Relaxed structures: P6/mmm YSi2(11-20) on Pm-3m Ca3BiN(100)

5 cells of YSi2(11-20) on 6 of Ca3BiN(100), with [1-102] along [02-1]; the film is strained by +2.7% and −0.7% in the plane and −0.8% along its normal. The learned potential PET-MAD placed the film on the substrate, for up to three pairs of terminations. DFT then relaxed up to 6 Å on each side of the interface, with the rest of the substrate held and the rest of the film rigid, and the same atoms of each slab alone.

The interface (30 Bi, 90 Ca, 30 N, 60 Si and 30 Y atoms), relaxed in r2SCAN+rVV10:
240
Lattice="-9.7538 4.8769 0 -9.7538 -9.7538 0 0 0 50.4" pbc="T T F"
Ca -12.712 -4.88 6.815
Ca -12.712 -0.003 6.815
Ca -2.958 -0.003 6.815
N -12.163 -7.319 6.881
Ca -10.065 -7.315 6.887
N -12.163 -2.442 6.881
Ca -10.065 -2.438 6.887
N -12.163 2.435 6.881
Ca -10.065 2.439 6.887
Bi -19.442 -4.878 9.058
Bi -9.688 -4.878 9.058
Bi -9.688 -0.001 9.058
Ca -12.484 -7.318 9.179
Ca -12.484 -2.441 9.179
Ca -2.73 -2.441 9.179
Ca -16.895 -2.439 9.322
Ca -7.141 -2.439 9.322
Ca -7.141 2.438 9.322
Bi -14.695 -4.879 9.369
Bi -4.941 -4.879 9.369
Bi -4.941 -0.003 9.369
Ca -9.781 -7.316 11.568
N -7.326 -7.316 11.625
Ca -12.185 -4.877 11.624
Ca -9.781 -2.439 11.568
N -7.326 -2.439 11.625
Ca -12.185 0 11.624
Ca -2.431 0 11.624
Ca -9.781 2.438 11.568
N -7.326 2.437 11.625
Ca -14.61 -7.316 11.734
N -12.18 -7.317 11.682
Ca -17.08 -4.876 11.663
Ca -7.326 -4.876 11.663
Ca -14.61 -2.44 11.734
N -12.18 -2.44 11.682
Ca -4.856 -2.439 11.734
Ca -7.326 0.001 11.663
N -12.18 2.437 11.682
Ca -12.192 -7.315 14.082
Ca -7.315 -7.315 14.082
Bi -14.631 -4.877 14.082
Bi -9.754 -4.877 14.082
Bi -4.877 -4.877 14.082
Ca -12.192 -2.438 14.082
Ca -7.315 -2.438 14.082
Ca -2.438 -2.438 14.082
Bi -9.754 0 14.082
Bi -4.877 0 14.082
Bi 0 0 14.082
Ca -7.315 2.439 14.082
N -12.192 -7.315 16.52
Ca -9.754 -7.315 16.52
N -7.315 -7.315 16.52
Ca -17.069 -4.877 16.52
Ca -12.192 -4.877 16.52
Ca -7.315 -4.877 16.52
Ca -14.631 -2.438 16.52
N -12.192 -2.438 16.52
Ca -9.754 -2.439 16.52
N -7.315 -2.438 16.52
Ca -4.877 -2.438 16.52
N -2.438 -2.438 16.52
Ca -12.192 0 16.52
Ca -7.315 0 16.52
Ca -2.438 0 16.52
Ca -9.754 2.439 16.52
N -7.315 2.439 16.52
Ca -4.877 2.438 16.52
Ca -12.192 -7.315 18.958
Ca -7.315 -7.315 18.958
Bi -14.631 -4.877 18.958
Bi -9.754 -4.877 18.958
Bi -4.877 -4.877 18.958
Ca -12.192 -2.438 18.958
Ca -7.315 -2.438 18.958
Ca -2.438 -2.438 18.958
Bi -9.754 0 18.958
Bi -4.877 0 18.958
Bi 0 0 18.958
Ca -7.315 2.439 18.958
N -12.192 -7.315 21.397
Ca -9.754 -7.315 21.397
N -7.315 -7.315 21.397
Ca -17.069 -4.877 21.397
Ca -12.192 -4.877 21.397
Ca -7.315 -4.877 21.397
Ca -14.631 -2.438 21.397
N -12.192 -2.438 21.397
Ca -9.754 -2.439 21.397
N -7.315 -2.438 21.397
Ca -4.877 -2.438 21.397
N -2.438 -2.438 21.397
Ca -12.192 0 21.397
Ca -7.315 0 21.397
Ca -2.438 0 21.397
Ca -9.754 2.439 21.397
N -7.315 2.439 21.397
Ca -4.877 2.438 21.397
Ca -12.192 -7.315 23.835
Ca -7.315 -7.315 23.835
Bi -14.631 -4.877 23.835
Bi -9.754 -4.877 23.835
Bi -4.877 -4.877 23.835
Ca -12.192 -2.438 23.835
Ca -7.315 -2.438 23.835
Ca -2.438 -2.438 23.835
Bi -9.754 0 23.835
Bi -4.877 0 23.835
Bi 0 0 23.835
Ca -7.315 2.439 23.835
Ca -9.754 -7.308 26.171
Ca -7.312 -4.887 26.238
Ca -9.726 -2.438 26.233
Ca -9.754 2.434 26.176
N -12.21 -7.309 26.303
N -7.331 -7.302 26.266
Ca -17.078 -4.853 26.278
Ca -12.21 -4.861 26.252
N -7.28 -2.456 26.285
Ca -4.872 -2.452 26.332
N -12.193 -2.439 26.309
N -2.437 -2.437 26.314
Ca -12.185 -0.011 26.272
Ca -7.303 -0.021 26.318
Ca -2.454 0.002 26.267
N -7.32 2.437 26.271
Ca -4.905 2.45 26.35
Ca -14.657 -2.425 26.359
Bi -9.816 -4.857 28.519
Bi -0.065 0.013 28.528
Ca -12.001 -7.307 28.598
Ca -12.021 -2.433 28.638
Bi -9.77 -0.031 28.582
Ca -12.008 2.442 28.634
Ca -7.596 2.47 28.632
Ca -7.634 -7.239 28.705
Bi -14.667 -4.812 28.731
Ca -7.373 -2.611 28.714
Bi -14.555 -0.017 28.75
Bi -4.818 0.012 28.897
Ca -7.529 -0.105 30.79
Ca -14.837 -7.079 30.914
Ca -17.566 -4.8 31.001
Ca -15.017 -2.379 30.95
N -7.156 -2.555 31.131
N -7.329 2.425 31.075
N -7.449 -7.314 31.22
Ca -8.218 -4.885 31.288
Ca -4.822 -2.922 31.392
Si -7.919 2.211 32.674
Si -7.267 -2.278 32.833
Y -7.616 -7.384 33.435
Si -14.645 -4.252 33.405
Si -10.859 -3.238 33.436
Si -3.013 -1.342 33.444
Si -12.064 1.215 33.429
Si -10.311 -5.617 33.466
Si -6.226 -4.588 33.537
Si -13.993 -6.628 33.602
Si -8.975 4.353 33.56
Y -11.453 -8.407 33.728
Y -9.544 -0.517 33.737
Y -13.374 -1.476 33.831
Y -5.571 0.379 33.82
Si -7.917 1.129 35.439
Si -9.164 -9.023 35.525
Si -9.834 -6.723 35.502
Y -16.353 -5.934 35.488
Si -5.977 -5.757 35.54
Y -12.447 -4.929 35.548
Y -8.554 -3.95 35.46
Si -15.085 -3.178 35.466
Y -4.656 -2.986 35.54
Si -11.13 -2.182 35.54
Si -7.246 -1.235 35.473
Si -3.309 -0.28 35.526
Si -11.8 0.122 35.53
Si -13.7 -7.751 35.605
Y -10.53 2.859 35.576
Y -11.462 -8.354 37.544
Y -7.584 -7.368 37.518
Si -14.088 -6.521 37.534
Si -10.162 -5.569 37.507
Si -18.601 -5.305 37.53
Si -6.311 -4.566 37.521
Si -14.761 -4.288 37.499
Si -10.82 -3.333 37.529
Si -6.943 -2.304 37.516
Y -13.438 -1.522 37.532
Si -3.001 -1.387 37.539
Y -9.53 -0.547 37.547
Si -12.156 1.235 37.526
Si -8.21 2.186 37.503
Y -5.628 0.428 37.55
Si -9.21 -8.978 39.5
Si -13.748 -7.712 39.501
Si -9.846 -6.736 39.501
Y -16.359 -5.908 39.491
Si -5.945 -5.761 39.501
Y -12.458 -4.932 39.491
Y -8.556 -3.957 39.491
Si -15.062 -3.126 39.5
Y -4.655 -2.981 39.491
Si -11.161 -2.15 39.5
Si -7.259 -1.175 39.5
Si -3.358 -0.199 39.5
Si -11.797 0.091 39.501
Si -7.895 1.067 39.501
Y -10.507 2.871 39.491
Y -11.484 -8.344 41.544
Y -7.583 -7.369 41.544
Si -14.081 -6.581 41.506
Si -10.179 -5.606 41.506
Si -18.638 -5.231 41.502
Si -6.277 -4.63 41.506
Si -14.736 -4.256 41.502
Si -10.835 -3.281 41.502
Si -6.933 -2.305 41.502
Y -13.435 -1.517 41.544
Si -3.031 -1.33 41.502
Y -9.533 -0.541 41.544
Y -5.632 0.434 41.544
Si -12.13 1.222 41.506
Si -8.228 2.197 41.506
Y -16.364 -5.9 43.305
Y -12.462 -4.925 43.305
Y -8.561 -3.95 43.305
Y -4.659 -2.974 43.305
Y -10.511 2.878 43.305
Si -9.195 -9.043 43.578
Si -13.769 -7.642 43.581
Si -9.867 -6.666 43.581
Si -5.966 -5.691 43.581
Si -15.047 -3.19 43.578
Si -11.146 -2.215 43.578
Si -7.244 -1.239 43.578
Si -3.342 -0.264 43.578
Si -11.818 0.161 43.581
Si -7.917 1.137 43.581

The strained slab of P6/mmm YSi2(11-20) alone (60 Si and 30 Y atoms), relaxed in r2SCAN+rVV10:
90
Lattice="-9.7538 4.8769 0 -9.7538 -9.7538 0 0 0 24" pbc="T T F"
Si -14.104 -6.602 6.954
Si -10.203 -5.627 6.954
Si -18.635 -5.215 6.954
Si -6.301 -4.652 6.954
Si -14.733 -4.239 6.954
Si -10.832 -3.264 6.955
Si -6.93 -2.288 6.955
Si -3.028 -1.313 6.955
Si -12.153 1.201 6.954
Si -8.252 2.176 6.954
Y -11.493 -8.347 7.19
Y -7.591 -7.372 7.19
Y -13.444 -1.519 7.19
Y -9.542 -0.544 7.19
Y -5.64 0.431 7.19
Si -9.217 -9.011 9.014
Si -13.768 -7.684 9.013
Si -9.866 -6.709 9.013
Y -16.369 -5.91 9.014
Si -5.965 -5.734 9.013
Y -12.468 -4.934 9.014
Y -8.566 -3.959 9.014
Si -15.069 -3.159 9.014
Y -4.665 -2.983 9.014
Si -11.168 -2.184 9.014
Si -7.266 -1.208 9.014
Si -3.365 -0.233 9.014
Si -11.817 0.119 9.013
Si -7.915 1.094 9.013
Y -10.517 2.869 9.014
Y -11.49 -8.35 11.034
Y -7.588 -7.375 11.034
Si -14.098 -6.551 11.018
Si -10.197 -5.576 11.018
Si -18.639 -5.274 11.016
Si -6.295 -4.6 11.018
Si -14.738 -4.298 11.015
Si -10.836 -3.323 11.016
Si -6.935 -2.347 11.016
Y -13.441 -1.523 11.034
Si -3.033 -1.372 11.015
Y -9.539 -0.547 11.034
Y -5.638 0.428 11.034
Si -12.148 1.252 11.018
Si -8.246 2.227 11.018
Si -9.22 -8.984 12.991
Si -13.758 -7.718 12.992
Si -9.856 -6.742 12.992
Y -16.369 -5.913 12.982
Si -5.954 -5.767 12.992
Y -12.468 -4.938 12.982
Y -8.566 -3.963 12.982
Si -15.072 -3.131 12.991
Y -4.665 -2.987 12.982
Si -11.171 -2.156 12.991
Si -7.269 -1.181 12.991
Si -3.368 -0.205 12.991
Si -11.807 0.086 12.992
Si -7.905 1.061 12.992
Y -10.517 2.865 12.982
Y -11.494 -8.35 15.034
Y -7.592 -7.375 15.034
Si -14.09 -6.587 14.997
Si -10.189 -5.612 14.997
Si -18.648 -5.237 14.993
Si -6.287 -4.636 14.997
Si -14.746 -4.262 14.993
Si -10.844 -3.286 14.993
Si -6.943 -2.311 14.993
Y -13.445 -1.522 15.034
Si -3.041 -1.336 14.993
Y -9.543 -0.547 15.034
Y -5.642 0.428 15.034
Si -12.139 1.216 14.997
Si -8.238 2.192 14.997
Y -16.373 -5.906 16.795
Y -12.472 -4.931 16.795
Y -8.57 -3.955 16.795
Y -4.669 -2.98 16.795
Y -10.521 2.872 16.795
Si -9.205 -9.048 17.068
Si -13.779 -7.648 17.072
Si -9.877 -6.672 17.072
Si -5.976 -5.697 17.072
Si -15.057 -3.196 17.068
Si -11.155 -2.221 17.068
Si -7.254 -1.245 17.068
Si -3.352 -0.27 17.068
Si -11.828 0.156 17.072
Si -7.926 1.131 17.072

The interface (30 Bi, 90 Ca, 30 N, 60 Si and 30 Y atoms), relaxed in r2SCAN+rVV10:
240
Lattice="-9.7538 4.8769 0 -9.7538 -9.7538 0 0 0 50.4" pbc="T T F"
Ca -11.983 -7.314 6.913
Bi -10.004 -4.881 6.881
Ca -11.983 -2.437 6.913
Bi -10.004 -0.005 6.881
Bi -0.25 -0.005 6.881
Ca -11.983 2.439 6.913
Ca -17.172 -4.877 9.012
Ca -7.418 -4.877 9.012
Ca -7.418 0 9.012
Ca -9.584 -7.319 9.052
Ca -9.584 -2.442 9.052
Ca -9.584 2.435 9.052
N -12.363 -7.32 9.186
N -12.363 -2.443 9.186
N -2.609 -2.443 9.186
Ca -12.065 -4.879 9.347
Ca -12.065 -0.002 9.347
Ca -2.311 -0.002 9.347
N -17.003 -2.443 9.386
N -7.249 -2.443 9.386
N -7.249 2.434 9.386
Ca -14.694 -2.44 9.53
Ca -4.941 -2.44 9.53
Ca -4.941 2.437 9.53
Ca -12.133 -7.318 11.714
Ca -7.392 -7.318 11.708
Bi -14.62 -4.878 11.72
Ca -12.133 -2.441 11.714
Ca -7.392 -2.441 11.708
Bi -14.62 -0.002 11.72
Bi -4.867 -0.002 11.72
Ca -12.133 2.436 11.714
Ca -7.392 2.436 11.708
Bi -9.756 -4.879 11.753
Bi -9.756 -0.002 11.753
Bi -0.002 -0.002 11.753
N -12.192 -7.315 14.15
Ca -9.754 -7.315 14.15
N -7.315 -7.315 14.15
Ca -17.069 -4.877 14.15
Ca -12.192 -4.877 14.15
Ca -7.315 -4.877 14.15
Ca -14.631 -2.438 14.15
N -12.192 -2.438 14.15
Ca -9.754 -2.439 14.15
N -7.315 -2.438 14.15
Ca -4.877 -2.438 14.15
N -2.438 -2.438 14.15
Ca -12.192 0 14.15
Ca -7.315 0 14.15
Ca -2.438 0 14.15
Ca -9.754 2.439 14.15
N -7.315 2.439 14.15
Ca -4.877 2.438 14.15
Ca -12.192 -7.315 16.588
Ca -7.315 -7.315 16.588
Bi -14.631 -4.877 16.588
Bi -9.754 -4.877 16.588
Bi -4.877 -4.877 16.588
Ca -12.192 -2.438 16.588
Ca -7.315 -2.438 16.588
Ca -2.438 -2.438 16.588
Bi -9.754 0 16.588
Bi -4.877 0 16.588
Bi 0 0 16.588
Ca -7.315 2.439 16.588
N -12.192 -7.315 19.026
Ca -9.754 -7.315 19.026
N -7.315 -7.315 19.026
Ca -17.069 -4.877 19.026
Ca -12.192 -4.877 19.026
Ca -7.315 -4.877 19.026
Ca -14.631 -2.438 19.026
N -12.192 -2.438 19.026
Ca -9.754 -2.439 19.026
N -7.315 -2.438 19.026
Ca -4.877 -2.438 19.026
N -2.438 -2.438 19.026
Ca -12.192 0 19.026
Ca -7.315 0 19.026
Ca -2.438 0 19.026
Ca -9.754 2.439 19.026
N -7.315 2.439 19.026
Ca -4.877 2.438 19.026
Ca -12.192 -7.315 21.465
Ca -7.315 -7.315 21.465
Bi -14.631 -4.877 21.465
Bi -9.754 -4.877 21.465
Bi -4.877 -4.877 21.465
Ca -12.192 -2.438 21.465
Ca -7.315 -2.438 21.465
Ca -2.438 -2.438 21.465
Bi -9.754 0 21.465
Bi -4.877 0 21.465
Bi 0 0 21.465
Ca -7.315 2.439 21.465
N -12.192 -7.315 23.903
Ca -9.754 -7.315 23.903
N -7.315 -7.315 23.903
Ca -17.069 -4.877 23.903
Ca -12.192 -4.877 23.903
Ca -7.315 -4.877 23.903
Ca -14.631 -2.438 23.903
N -12.192 -2.438 23.903
Ca -9.754 -2.439 23.903
N -7.315 -2.438 23.903
Ca -4.877 -2.438 23.903
N -2.438 -2.438 23.903
Ca -12.192 0 23.903
Ca -7.315 0 23.903
Ca -2.438 0 23.903
Ca -9.754 2.439 23.903
N -7.315 2.439 23.903
Ca -4.877 2.438 23.903
Ca -12.237 -7.256 26.315
Bi -9.755 -4.87 26.329
Ca -17.036 -2.467 26.337
Ca -7.303 -2.433 26.291
Bi -14.628 -0.012 26.312
Bi -4.854 0 26.315
Ca -12.143 2.381 26.319
Ca -7.292 2.466 26.344
Bi -14.661 -4.874 26.374
Ca -12.256 -2.455 26.355
Bi -9.736 -0.001 26.366
Bi -9.723 4.862 26.4
N -12.149 -7.297 28.606
Ca -9.842 -7.258 28.613
Ca -7.255 -4.842 28.584
Ca -7.221 -0.012 28.576
N -12.08 2.402 28.609
N -12.182 -2.455 28.658
Ca -9.845 -2.467 28.679
N -7.427 -2.399 28.723
Ca -17.027 -4.886 28.8
Ca -4.672 -2.487 28.758
Ca -2.408 -0.013 28.784
Ca -9.773 2.371 28.804
Ca -14.464 -7.335 28.856
N -7.465 -7.287 28.869
N -7.359 2.376 28.911
Ca -14.537 -2.402 28.955
Ca -12.197 -0.038 29.034
Ca -12.237 -4.865 29.078
Bi -5.029 -4.751 30.994
Ca -7.216 -2.407 30.966
Bi -4.727 -0.204 30.965
Bi -14.895 -4.89 31.116
Ca -7.524 -6.958 31.209
Ca -6.901 2.117 31.263
Si -9.903 -7.957 33.321
Si -10.616 -5.642 33.322
Si -6.763 -4.571 33.327
Si -8.193 -0.205 33.282
Si -14.468 -6.622 33.449
Si -11.916 -1.16 33.432
Si -4.065 0.867 33.419
Si -12.497 1.169 33.423
Si -8.8 2.154 33.458
Si -15.661 -1.995 33.585
Y -5.251 -2.015 33.647
Y -1.516 -0.951 33.632
Y -17.075 -4.813 33.703
Y -13.233 -3.821 33.65
Y -9.367 -2.941 33.666
Si -9.648 -9.041 35.431
Y -12.215 -7.296 35.428
Si -10.945 -4.564 35.426
Si -7.644 -1.232 35.37
Si -3.766 -0.33 35.435
Y -6.382 1.498 35.441
Y -8.327 -6.289 35.46
Si -14.809 -5.513 35.484
Si -7.041 -3.531 35.471
Si -3.061 -2.61 35.496
Si -11.562 -2.245 35.507
Y -10.268 0.501 35.52
Si -8.993 3.296 35.502
Si -15.505 -3.217 35.557
Y -14.167 -0.452 35.557
Si -7.966 -0.156 37.439
Si -9.949 -7.907 37.462
Si -14.505 -6.686 37.486
Si -10.612 -5.669 37.461
Y -17.107 -4.859 37.49
Si -6.717 -4.677 37.467
Y -13.206 -3.9 37.491
Y -9.306 -2.897 37.492
Si -15.822 -2.04 37.52
Y -5.38 -1.929 37.478
Si -11.911 -1.096 37.495
Y -1.484 -0.943 37.49
Si -4.09 0.821 37.451
Si -12.537 1.145 37.507
Si -8.639 2.087 37.478
Y -12.228 -7.289 39.449
Y -8.327 -6.314 39.449
Y -14.179 -0.461 39.449
Y -10.277 0.514 39.449
Y -6.376 1.49 39.449
Si -9.617 -9.093 39.459
Si -14.833 -5.482 39.458
Si -10.931 -4.507 39.458
Si -7.03 -3.532 39.458
Si -15.469 -3.241 39.459
Si -3.128 -2.556 39.458
Si -11.567 -2.265 39.459
Si -7.666 -1.29 39.459
Si -3.764 -0.315 39.459
Si -8.981 3.296 39.458
Si -9.949 -7.963 41.464
Si -14.507 -6.613 41.46
Si -10.605 -5.637 41.46
Y -17.107 -4.849 41.502
Si -6.703 -4.662 41.46
Y -13.205 -3.873 41.502
Y -9.304 -2.898 41.502
Si -15.802 -2.11 41.464
Y -5.402 -1.922 41.502
Si -11.9 -1.135 41.464
Y -1.501 -0.947 41.502
Si -7.999 -0.159 41.464
Si -4.097 0.816 41.464
Si -12.556 1.19 41.46
Si -8.654 2.166 41.46
Y -12.233 -7.282 43.263
Y -8.331 -6.306 43.263
Y -14.183 -0.454 43.263
Y -10.282 0.521 43.263
Y -6.38 1.497 43.263
Si -9.638 -9.023 43.539
Si -14.818 -5.547 43.536
Si -10.916 -4.572 43.536
Si -7.014 -3.596 43.536
Si -15.49 -3.171 43.539
Si -3.113 -2.621 43.536
Si -11.589 -2.195 43.539
Si -7.687 -1.22 43.539
Si -3.786 -0.245 43.539
Si -8.965 3.232 43.536
